Relaxed structures from a DFT study of an O vacancy near the interface of amorphous Al2O3 on amorphous InGaZn4O7

They can include metastable forms and reference structures, such as a clean host or a free molecule. Learned potentials proposed many of the starting structures, and made any amorphous part.

A periodic cell (Al104Ga22In22O309Zn88), relaxed in HSE06:
545
Lattice="11 11 0 -11 11 0 0 0 25.5228" pbc="T T T"
Al 3.633 12.333 0.019
Al -7.366 12.36 0.018
Zn 3.58 15.402 0.048
Zn 3.599 4.395 0.052
Zn 0.545 12.316 0.138
O -2.447 18.751 0.121
Zn 0.572 1.349 0.186
O -2.426 7.765 0.155
O -5.448 14.914 0.173
O 5.536 14.889 0.15
Al -0.302 4.597 0.331
Zn 2.251 6.963 0.337
Al -0.294 15.585 0.32
Zn -0.476 7.903 0.426
Zn 5.096 8.607 0.354
Zn -5.913 8.653 0.361
Zn 2.204 18.014 0.421
Zn -0.501 18.918 0.421
O 7.001 9.716 0.547
Ga -4.357 11.506 0.519
Ga 6.644 11.482 0.497
In -3.425 5.822 0.648
O -3.986 9.739 0.559
O 3.205 8.833 0.747
In -3.421 16.804 0.677
O -7.788 8.873 0.775
O 3.013 5.622 1.417
O -4.994 7.213 1.381
O 6.007 7.181 1.41
Zn -2.39 13.324 1.423
Zn 8.637 13.264 1.403
O 2.997 16.616 1.416
O 3.988 12.832 1.673
O -7.028 12.872 1.676
O -0.556 1.563 1.808
O -0.571 12.539 1.773
O -3.204 3.939 2.03
O -0.117 4.496 2.111
O 0.87 7.599 2.087
In -3.257 8.441 2.092
In 7.741 8.433 2.079
O 6.876 12.33 2.107
O -4.134 12.365 2.127
O -3.221 14.988 2.115
O -0.087 15.475 2.083
O 0.906 18.61 2.056
In 5.756 14.18 2.224
In -5.276 14.201 2.308
Zn 4.466 17.527 2.348
Zn 4.471 6.519 2.406
O -2.409 6.547 2.502
O -2.299 17.595 2.478
Zn 1.392 5.699 2.574
Zn -8.623 8.926 2.637
Zn 2.369 8.902 2.582
Zn 1.372 16.702 2.604
Zn -0.327 10.884 2.74
Zn 10.742 10.889 2.765
O -1.475 20.382 2.849
O -1.47 9.327 2.94
O -9.32 10.713 2.939
O 1.66 10.685 3.011
Ga -7.949 11.97 3.024
Ga 3.051 11.957 3.016
Zn 0.339 2.796 3.143
Zn 0.369 13.79 3.072
O 4.938 15.874 3.242
O 4.855 4.87 3.339
Zn -0.476 7.714 3.544
Zn -0.503 18.712 3.487
In -2.063 4.815 3.602
O -7.195 7.901 3.604
O 3.772 7.926 3.604
O -4.04 9.573 3.611
O 6.904 9.552 3.596
In -2.002 15.884 3.669
O 2.176 2.455 3.77
O -6.623 10.994 3.822
Zn 6.257 11.622 3.848
O 2.199 13.445 3.755
O 4.359 11.016 3.865
Zn -4.727 11.65 3.883
O 5.52 13.545 4.337
Zn -5.703 8.924 4.403
O -5.53 13.52 4.401
O 2.079 16.416 4.424
O 1.978 5.478 4.452
Zn 5.25 8.934 4.488
Ga 8.595 10.001 4.498
Ga -2.389 10.001 4.599
O -0.726 14.348 4.609
In 3.529 14.824 4.558
O -0.806 3.401 4.657
In 3.435 3.826 4.681
O 10.209 11.142 4.742
O -0.76 11.154 4.724
Zn -5.214 5.72 4.774
O -0.73 17.213 4.849
O 0.942 19.376 4.814
O 0.924 8.419 4.872
Zn -5.236 16.654 4.88
O -1.053 6.33 4.965
Zn 2.611 7.336 5.079
Zn 1.031 10.377 5.087
Zn 2.603 18.291 5.053
O -3.352 16.293 5.224
O -3.406 5.002 5.26
Zn -10.13 10.256 5.29
O 7.625 11.375 5.345
O -3.382 11.388 5.377
O -4.651 7.356 5.535
O -2.087 19.487 5.488
In 0.366 4.845 5.695
O 6.118 7.393 5.661
Zn -6.835 11.38 5.716
Zn 4.172 11.486 5.748
Zn -1.553 12.656 5.716
In 0.485 15.745 5.697
O -2.092 8.632 5.803
Ga -2.878 6.849 5.879
Zn 9.354 12.512 5.91
O 4.674 15.648 6.043
Ga -3.101 17.988 5.976
O -6.304 15.548 6.138
O -5.934 9.696 6.164
O 5.001 9.775 6.226
O -8.68 11.162 6.193
O 2.316 11.247 6.238
In 6.432 14.234 6.166
In -4.695 14.048 6.364
In -0.333 18.768 6.495
O 1.754 3.546 6.588
In -0.257 7.979 6.587
O -2.734 13.751 6.704
O 1.836 14.543 6.72
O 3.192 18.705 6.849
O 3.188 7.77 6.86
Zn -4.432 10.781 6.912
Zn 6.559 10.804 6.903
Zn 1.434 1.634 6.973
O 5.337 12.48 7.013
O -5.763 12.35 7.064
Zn 1.393 12.665 7.096
O 8.146 13.447 7.126
Zn -5.769 8.097 7.186
Zn 5.202 8.159 7.334
O 0.487 6.162 7.381
Zn -8.382 9.536 7.441
O 0.577 17.082 7.422
O 0.58 20.4 7.374
Zn 2.686 9.61 7.486
O -0.384 1.427 7.557
O 0.7 9.436 7.603
O -0.44 12.496 7.62
O -2.19 18.056 7.644
O -2.325 6.875 7.715
Zn 4.704 16.153 7.915
Zn 4.687 5.108 8.01
Zn 2.276 6.774 8.216
O 6.253 15.062 8.182
Zn 2.294 17.749 8.246
O 6.68 9.62 8.436
Zn -1.803 13.762 8.361
O -4.829 14.902 8.37
Zn -1.338 2.85 8.527
Ga 1.945 3.806 8.458
O -5.406 6.798 8.535
O -4.312 9.707 8.494
Zn -0.127 21.746 8.54
O 5.603 6.721 8.606
Zn -0.033 10.876 8.635
Zn -6.877 12.114 8.618
Zn 4.222 12.166 8.575
Ga 2.018 14.842 8.559
Zn -3.704 5.63 8.829
O -8.583 13.041 8.776
Zn 6.946 13.368 8.785
O 3.031 5.127 8.916
Zn -0.764 5.718 8.922
O -7.296 10.229 8.901
O 2.552 13.104 8.912
In -2.778 8.495 9.04
O 3.817 10.292 8.953
Zn -0.651 16.671 8.99
In 8.235 8.463 9.105
O 3.199 16.125 9.114
Zn -3.802 16.45 9.241
O -2.217 4.477 9.349
O -2.099 15.452 9.331
O 0.37 3.928 9.4
O -1.573 10.075 9.629
O 0.583 15.135 9.594
O 9.377 10.11 9.677
O 2.399 7.737 9.844
O 5.652 12.42 9.938
Zn -4.656 13.747 9.866
O 2.315 18.696 9.877
Zn -5.344 10.212 10.131
Zn 5.657 10.186 10.108
O -9.959 10.87 10.147
O -2.676 13.034 10.075
O 8.509 13.059 10.068
O -0.485 7.053 10.294
O 1.126 10.964 10.257
O -5.763 12.236 10.286
O -0.578 18.151 10.291
O -3.483 7.108 10.405
Zn -5.501 7.305 10.401
Zn 5.347 7.15 10.465
O -3.525 18.11 10.462
In -8.236 9.606 10.664
In 2.813 9.607 10.71
Ga -2.531 11.333 10.723
Ga 8.5 11.392 10.818
In -9.238 12.686 10.797
In 2.142 12.678 10.952
Ga -2.61 3.694 11.1
Ga 1.174 7.207 11.057
Ga -2.406 14.713 11.143
O -4.165 15.22 11.143
Ga 1.058 18.236 11.091
Zn -0.297 9.775 11.241
Zn 3.494 16.122 11.189
Zn 0.343 4.465 11.338
O 4.723 8.792 11.285
O -6.334 8.871 11.258
Zn -0.343 20.897 11.321
O -3.864 10.356 11.396
O 7.1 10.442 11.405
Ga 5.382 13.488 11.393
O -7.68 14.006 11.358
O 6.575 14.914 11.37
O 3.679 14.195 11.538
Zn 0.522 15.381 11.484
Zn -2.012 6.957 11.69
Zn -2.055 18.017 11.718
O 3.453 11.313 11.838
O -1.465 4.953 11.872
O -1.262 15.988 11.905
O -6.068 6.179 11.953
O 1.177 8.781 12.017
O -1.236 11.273 12.025
Ga -6.425 12.735 11.976
O 1.168 19.824 12.044
O 0.589 2.718 12.145
Zn 3.459 4.767 12.056
O 1.647 5.76 12.139
O 4.894 6.055 12.113
O -7.961 11.294 12.1
O 9.793 11.459 12.105
O 1.735 16.805 12.135
O 0.773 13.61 12.254
O -1.605 8.62 12.657
O -1.598 19.734 12.651
Zn -4.54 5.327 12.787
O -2.365 13.632 12.839
Zn -4.486 16.222 12.786
O -2.585 2.636 12.898
Ga -0.758 12.73 12.915
Zn 4.735 7.827 13.041
Zn -6.288 7.885 12.989
Zn 7.693 9.604 13.023
Ga -0.864 1.989 13.121
Zn -3.244 9.611 13.054
O 5.595 12.658 13.146
Al 4.115 11.536 13.423
O -2.986 17.372 13.566
O -3.043 6.251 13.666
Zn 0.032 8.591 13.674
Zn 0.042 19.659 13.651
Zn -1.369 5.314 13.825
Al -8.128 11.025 13.846
Zn -1.257 16.538 13.764
O 2.971 7.582 13.894
Al 1.989 17.038 14.046
O 3.005 18.471 13.951
Zn 1.595 2.812 14.054
O 2.764 4.475 14.123
Al 1.976 6.118 14.051
O -4.695 8.381 14.094
O 6.341 8.368 14.138
Ga 7.078 13.452 14.126
Zn 4.275 14.251 14.074
Zn -6.205 13.433 14.235
Zn 1.572 13.589 14.225
O 0.246 1.24 14.333
O 0.218 6.706 14.314
O 6.134 15.087 14.346
O 2.655 15.375 14.256
O 0.22 17.789 14.251
O -0.482 3.759 14.411
O 4.237 10.007 14.351
O 3.188 12.621 14.351
O -4.394 15.119 14.438
O -6.893 9.88 14.483
O 0.027 12.373 14.491
O -3.788 10.668 14.64
O 7.213 10.672 14.622
O -7.993 12.541 14.593
Ga -2.816 14.165 14.575
O -9.461 9.899 14.702
O 1.228 9.724 14.788
O -1.113 14.951 14.8
Al 2.835 8.984 14.939
Al -3.51 7.346 14.997
Al -3.406 18.371 14.982
Al -8.085 8.721 15.133
Al -5.238 9.834 15.241
Al 5.792 9.793 15.276
Al 0.318 11.042 15.557
Al -10.608 11.102 15.577
O 7.796 12.924 15.77
O -1.88 18.857 15.832
O -2.086 7.839 15.93
O 9.75 10.467 15.91
O -2.996 12.919 15.924
Al 3.084 4.39 16.017
O 4.432 5.654 15.97
O 1.919 6.019 15.995
O -1.296 10.406 15.961
Al -2.879 11.193 16.012
Al 8.137 11.223 15.974
O -6.292 14.18 16.038
Al -4.984 15.815 16.026
O 4.259 16.691 16.038
O 1.69 16.941 15.955
Al -0.21 3.807 16.114
Al 0.283 6.7 16.115
Al 5.848 15.8 16.06
Al 0.134 17.809 16.086
O 1.527 3.307 16.209
O -4.327 6.416 16.22
O 4.562 14.259 16.172
Al 2.915 15.438 16.166
O 1.422 14.272 16.264
Al -0.244 14.961 16.32
O -4.123 17.425 16.259
O -0.834 5.449 16.637
O 3.171 8.455 16.57
O -5.641 11.214 16.561
O 5.336 11.182 16.573
O -4.752 8.914 16.698
O 6.404 8.928 16.708
O -7.855 8.289 16.763
O -3.586 4.214 16.95
O -0.833 16.583 16.876
Al -1.288 8.956 16.977
O 0.89 11.566 17.048
O -3.517 15.191 17.014
O 0.395 19.343 16.983
Al -1.254 20.037 16.96
O 0.339 8.209 17.054
O -10.106 11.607 17.087
Al 4.829 12.8 17.122
O -1.142 2.908 17.233
Al -6.103 12.806 17.155
Al 3.505 6.442 17.351
O -1.091 13.981 17.415
Al 1.67 2.059 17.486
Al 7.969 13.592 17.512
Al 3.505 17.464 17.494
Al -2.413 5.388 17.556
Al 1.586 13.012 17.56
Al -2.976 13.572 17.638
O 7.768 11.019 17.713
Al -2.425 16.399 17.689
Al -4.617 7.46 17.786
Al 6.418 7.482 17.804
Al 1.939 8.652 17.833
O -3.268 10.967 17.756
O 3.146 4.659 17.858
O 3.269 12.545 17.942
O -7.681 12.578 17.936
Al -4.933 10.24 17.981
Al 6.101 10.272 17.984
O 3.017 15.704 17.953
Al 1.873 19.614 18.018
O -4.799 13.4 18.239
O 6.174 13.379 18.192
O 5.01 6.572 18.403
O -5.99 6.541 18.482
O -3.238 6.6 18.551
O 2.414 7.158 18.582
O -3.259 17.62 18.648
O -1.491 9.429 18.68
O 2.359 18.103 18.687
O -1.51 20.447 18.657
O 2.229 10.04 18.834
O -8.739 10.081 18.849
O 1.112 2.971 18.881
O 1.111 13.922 18.988
Al -0.783 3.087 19.086
O -1.825 4.586 19.1
O -5.04 8.819 19.086
O 5.969 8.842 19.069
O -2.194 12.872 19.149
O 8.793 12.926 19.069
Al 8.951 11.169 19.236
Al 3.338 11.348 19.249
Al -0.799 14.081 19.217
O -1.885 15.562 19.235
Al -2.063 11.11 19.256
O -5.894 11.169 19.318
O 5.105 11.168 19.323
Al -7.652 11.4 19.266
Al 2.533 4.187 19.428
Al 2.495 15.151 19.522
Al 5.751 14.103 19.724
Al -5.265 14.116 19.764
O 1.165 5.279 20.046
Al 5.187 5.955 20.049
O 0.745 19.465 20.032
O -4.541 4.695 20.072
Al -2.822 5.634 20.149
Al -5.805 5.926 20.122
O 0.752 8.401 20.13
Al -0.975 8.505 20.071
O -7.063 14.103 20.103
O 3.956 14.109 20.113
O -4.569 15.708 20.091
O 1.13 16.262 20.121
Al -0.993 19.523 20.058
O 10.676 11.281 20.246
Al -2.86 16.658 20.238
Al 2.052 6.943 20.309
O -0.31 11.241 20.278
Al 1.196 10.139 20.421
Al -9.814 10.193 20.417
Al 2.056 17.898 20.391
O -1.679 7.01 20.455
O 7.766 10.814 20.541
O -1.645 18.011 20.484
O 3.576 5.582 20.606
Al -5.96 8.641 20.582
Al 5.047 8.65 20.562
O -3.245 10.788 20.573
O 3.569 16.57 20.672
O 2.461 11.413 20.789
O -8.552 11.466 20.797
O -0.435 3.032 20.916
Al -4.888 11.353 20.874
Al 6.119 11.354 20.876
O -7.687 8.311 20.985
O 3.321 8.327 20.95
O -0.455 14.008 21.015
O 5.921 13.079 21.149
O -5.14 7.162 21.207
O 5.867 7.166 21.165
O -5.112 13.072 21.17
Al 0.612 4.352 21.409
Al 0.575 15.348 21.48
O -1.462 9.187 21.648
O 5.297 9.991 21.646
O -1.449 20.212 21.633
Al -0.247 1.442 21.665
O -5.722 10 21.652
Al -0.238 12.39 21.703
Al -6.78 13.645 21.862
Al 4.274 13.631 21.853
O 2.226 3.749 22.047
O -2.611 5.55 22.017
O 1.848 6.628 22.114
O 2.198 14.745 22.063
O -2.636 16.591 22.069
Al -1.97 7.298 22.185
Al -2.589 10.478 22.237
Al 8.418 10.49 22.214
O 1.832 17.645 22.164
Al -1.95 18.325 22.203
O -10.046 10.09 22.336
O 0.96 10.067 22.353
Al 3.301 5.337 22.498
O -1.76 12.115 22.539
O 9.239 12.138 22.507
Al 3.294 16.325 22.542
Al -8.651 11.333 22.596
Al 2.368 11.31 22.579
Al 2.985 8.063 22.723
Al -8.01 8.067 22.768
O 3.974 12.146 22.765
O -7.046 12.156 22.789
O -6.276 15.092 22.816
O 4.728 15.08 22.819
O 1.064 1.633 22.932
O -0.188 4.8 22.942
O -3.36 7.945 23.002
O 7.633 7.984 22.961
O -4.159 11.32 22.987
O 6.845 11.323 22.96
O 1.088 12.595 22.954
O -0.229 15.844 22.979
O 4.226 6.83 23.13
Al -5.017 7.223 23.094
Al 5.991 7.222 23.063
O -6.78 6.819 23.171
Al -2.023 4.585 23.331
O -0.552 7.482 23.252
O -0.545 18.523 23.272
Al -0.374 9.296 23.362
Al -5.93 10.568 23.385
Al 5.076 10.553 23.375
O -3.437 14.384 23.389
O 7.574 14.381 23.39
Al -2.049 15.598 23.363
Al -0.369 20.333 23.373
O -7.74 9.842 23.474
O 3.269 9.839 23.461
Al 7.903 12.659 23.536
Al 0.834 6.353 23.636
Al -3.102 12.661 23.551
Al 0.825 17.37 23.674
Al 1.656 3.286 23.777
Al 1.676 14.253 23.788
O -2.021 9.942 23.893
O 8.973 9.961 23.88
Al -4.947 15.231 23.999
Al 6.062 15.217 23.994
O 2.292 5.105 24.075
O -5.242 8.872 24.076
O 5.754 8.862 24.07
O 2.279 16.082 24.093
O -4.446 5.878 24.199
O 1.947 7.867 24.189
O -4.444 16.893 24.193
O 1.951 18.869 24.234
Al 7.703 8.896 24.531
Al -3.292 8.896 24.552
O 3.047 13.739 24.766
O -7.965 13.76 24.756
Al -8.869 9.58 25.006
Al 2.129 9.563 24.979
O 0.409 3.179 25.097
O -1.907 4.754 25.105
O 0.31 9.531 25.068
O -5.942 11.413 25.076
O 5.059 11.4 25.059
O 0.403 14.159 25.076
O -1.925 15.716 25.14
O 0.309 20.553 25.072
O -2.999 12.488 25.276
O 8.003 12.464 25.256
O 0.358 6.16 25.403
O -8.814 11.343 25.435
O 0.33 17.163 25.412
O 2.186 11.314 25.469
